Relaxed surfaces of Cd3MgTe4 (P-4m2)

Miller indices refer to the conventional cell with roughly a = 4.6 Å, c = 13.0 Å. A slab's termination, or an adsorbate's site, needn't be the most stable one. Unless it was free, the lattice is the bulk crystal's, which may come from another functional.

A (114) slab (15 Cd, 5 Mg and 20 Te atoms), relaxed in r2SCAN+rVV10:
40
Lattice="6.5035 0 0 0 18.3684 0 0 0 23.633" pbc="T T F"
Te 1.602 4.548 6.99
Te 1.583 9.167 6.985
Te 1.573 13.757 6.997
Te 1.55 -0.002 7.072
Mg 2.891 2.269 7.766
Cd 2.885 6.863 7.783
Cd 2.888 11.464 7.804
Cd 2.871 16.058 7.81
Cd 0.182 4.549 9.407
Cd 0.181 9.162 9.412
Cd 0.184 13.766 9.432
Mg 0.125 18.338 9.441
Te 5.013 2.249 9.493
Te 5.034 6.856 9.531
Te 5.027 11.463 9.561
Te 5.01 16.061 9.577
Cd 3.369 2.247 11.792
Te 1.719 4.555 11.815
Cd 3.385 6.855 11.817
Te 1.719 9.155 11.818
Cd 3.369 11.463 11.841
Mg 3.365 16.039 11.817
Te 1.71 18.304 11.781
Te 1.71 13.774 11.852
Te 5.027 2.247 14.072
Te 5.034 6.854 14.102
Te 5.013 11.461 14.14
Te 5.01 16.017 14.056
Cd 0.181 4.549 14.221
Cd 0.182 9.161 14.226
Mg 0.125 13.741 14.192
Cd 0.184 18.312 14.201
Cd 2.888 2.247 15.829
Cd 2.871 16.021 15.823
Cd 2.885 6.847 15.85
Mg 2.891 11.441 15.867
Te 1.583 4.544 16.648
Te 1.602 9.162 16.643
Te 1.55 13.712 16.561
Te 1.573 18.321 16.636

A (100) slab (9 Cd, 3 Mg and 12 Te atoms), relaxed in r2SCAN+rVV10 with the first 8 atoms held:
24
Lattice="4.5987 0 0 0 12.9698 0 0 0 25.8767" pbc="T T F"
Cd 0 0 11.789
Te 2.299 1.634 11.789
Mg 0 6.485 11.789
Te 2.299 8.057 11.789
Cd 2.299 3.268 14.088
Te 0 4.912 14.088
Cd 2.299 9.701 14.088
Te 0 11.336 14.088
Te 2.299 1.779 6.976
Te 2.299 8.195 6.967
Mg 0 6.929 7.711
Cd 0 0.463 7.777
Cd 2.299 3.192 9.399
Cd 2.299 9.615 9.384
Te 0 4.869 9.525
Te 0 11.283 9.526
Te 2.299 1.566 16.339
Te 2.299 8.018 16.357
Mg 0 6.428 16.471
Cd 0 12.876 16.49
Cd 2.299 3.715 18.088
Cd 2.299 10.169 18.108
Te 0 5.034 18.862
Te 0 11.475 18.918

A (001) slab (6 Cd, 2 Mg and 8 Te atoms), relaxed in r2SCAN+rVV10:
16
Lattice="6.5035 0 0 0 6.5035 0 0 0 27.3498" pbc="T T F"
Cd 0 0 8.705
Te 1.864 1.864 8.752
Te 4.64 4.64 8.752
Cd 3.252 0 10.434
Cd 0 3.252 10.434
Te 4.921 1.582 12.104
Te 1.582 4.921 12.104
Mg 3.252 3.252 13.587
Mg 0 0 13.762
Te 1.669 1.669 15.246
Te 4.834 4.834 15.246
Cd 3.252 0 16.916
Cd 0 3.252 16.916
Te 5.115 1.388 18.598
Cd 3.252 3.252 18.645
Te 1.388 5.115 18.598

A (201) slab (15 Cd, 5 Mg and 20 Te atoms), relaxed in r2SCAN+rVV10 with the first 16 atoms held:
40
Lattice="4.5987 0 0 0 26.344 0 0 0 25.4132" pbc="T T F"
Cd 2.299 2.014 10.595
Te 0 3.633 10.882
Mg 0 18.353 11.157
Te 2.299 19.902 11.431
Cd 2.299 8.348 11.718
Te 0 9.958 12.003
Cd 0 24.738 12.289
Te 2.299 0.003 12.574
Cd 2.299 14.785 12.859
Te 0 16.403 13.146
Mg 0 4.78 13.421
Te 2.299 6.328 13.695
Cd 2.299 21.119 13.982
Te 0 22.729 14.267
Cd 0 11.165 14.553
Te 2.299 12.774 14.838
Te 0 11.166 7.234
Cd 2.299 9.823 7.821
Te 2.299 1.225 7.859
Cd 0 26.186 8.394
Te 0 17.459 8.517
Te 2.299 7.256 8.945
Cd 2.299 16.011 9.033
Mg 0 6.006 9.639
Te 0 23.659 9.567
Cd 0 11.953 9.979
Cd 2.299 22.195 10.038
Te 2.299 13.552 10.303
Cd 2.299 1.162 15.261
Te 0 2.79 15.338
Mg 0 17.779 15.718
Te 2.299 19.295 16.021
Cd 2.299 7.799 16.353
Cd 0 24.541 16.363
Te 0 9.338 16.628
Cd 2.299 14.731 16.835
Mg 0 4.673 17.399
Te 2.299 25.678 17.373
Te 0 15.879 17.775
Te 2.299 5.717 18.307

A (201) slab (15 Cd, 5 Mg and 20 Te atoms), relaxed in r2SCAN+rVV10 with the first 16 atoms held:
40
Lattice="4.5987 0 0 0 26.344 0 0 0 25.415" pbc="T T F"
Mg 0 19.156 10.586
Te 2.299 20.704 10.861
Cd 2.299 9.151 11.148
Te 0 10.761 11.433
Cd 0 25.541 11.718
Te 2.299 0.806 12.003
Cd 2.299 15.588 12.289
Te 0 17.206 12.576
Mg 0 5.583 12.85
Te 2.299 7.131 13.125
Cd 2.299 21.922 13.412
Te 0 23.531 13.697
Cd 0 11.968 13.982
Te 2.299 13.576 14.267
Cd 2.299 2.014 14.553
Te 0 3.633 14.84
Te 2.299 2.02 7.259
Cd 0 0.667 7.81
Te 0 18.409 7.886
Cd 2.299 17.009 8.368
Te 2.299 8.238 8.456
Mg 0 6.863 8.975
Te 0 24.458 8.966
Cd 2.299 23.066 9.544
Te 2.299 14.501 9.568
Cd 2.299 2.827 10.012
Cd 0 13.026 10.003
Te 0 4.447 10.292
Mg 0 18.325 15.232
Te 2.299 19.868 15.321
Cd 2.299 8.577 15.736
Te 0 10.164 16.049
Cd 0 24.99 16.33
Cd 2.299 15.394 16.362
Te 2.299 0.182 16.622
Mg 0 5.496 16.891
Te 0 16.547 17.339
Cd 2.299 21.839 17.34
Te 2.299 6.601 17.773
Te 0 22.935 18.316

A (113) slab (24 Cd, 8 Mg and 32 Te atoms), relaxed in r2SCAN+rVV10 with the first 22 atoms held:
64
Lattice="13.007 0 0 3.2517 16.229 0 0 0 24.7748" pbc="T T F"
Cd 3.252 7.753 10.74
Cd 9.755 7.753 10.74
Te 1.626 5.462 11.051
Te 8.129 5.462 11.051
Mg 3.252 3.228 11.405
Mg 9.755 3.228 11.405
Te 1.626 0.994 11.76
Te 8.129 0.994 11.76
Cd 6.503 14.932 12.071
Cd 13.007 14.932 12.071
Te 4.878 12.648 12.387
Te 11.381 12.648 12.387
Cd 6.503 10.365 12.705
Cd 13.007 10.365 12.705
Te 4.878 8.082 13.022
Te 11.381 8.082 13.022
Cd 6.503 5.798 13.339
Cd 13.007 5.798 13.339
Te 4.878 3.507 13.65
Te 11.381 3.507 13.65
Mg 6.503 1.273 14.004
Mg 13.007 1.273 14.004
Te 1.598 0.563 6.892
Te 11.145 11.902 7.635
Te 4.664 12.023 7.615
Cd 5.788 14.548 7.976
Te 4.642 7.437 8.308
Te 11.117 7.384 8.281
Cd 13.049 13.441 8.611
Cd 5.923 9.836 8.71
Cd 12.456 9.692 8.78
Te 4.586 3.013 8.964
Te 11.138 2.954 9.033
Cd 0.303 1.207 9.165
Mg 5.986 5.311 9.362
Mg 12.461 5.272 9.355
Te 8.078 14.614 9.728
Te 14.846 14.862 9.917
Cd 5.969 0.924 9.998
Cd 3.314 12.414 10.018
Cd 9.731 12.351 10.091
Te 8.111 10.05 10.415
Te 14.648 10.107 10.434
Te 8.138 15.197 14.356
Te 14.617 15.258 14.371
Cd 2.7 8.154 14.749
Cd 3.224 12.947 14.674
Cd 9.813 12.88 14.746
Te 8.358 10.418 14.856
Te 14.578 10.694 15.052
Cd 2.692 3.784 15.335
Cd 9.19 3.714 15.381
Cd 10.07 7.813 15.6
Te 1.311 6.099 15.847
Te 7.885 6.094 15.77
Mg 5.98 15.599 16.005
Cd 6.571 11.871 16.14
Mg 12.463 15.412 16.058
Te 7.873 1.514 16.396
Te 1.344 1.629 16.414
Cd 12.27 10.744 16.798
Te 11.18 13.275 17.143
Te 4.678 13.424 17.116
Te 11.457 8.428 17.83
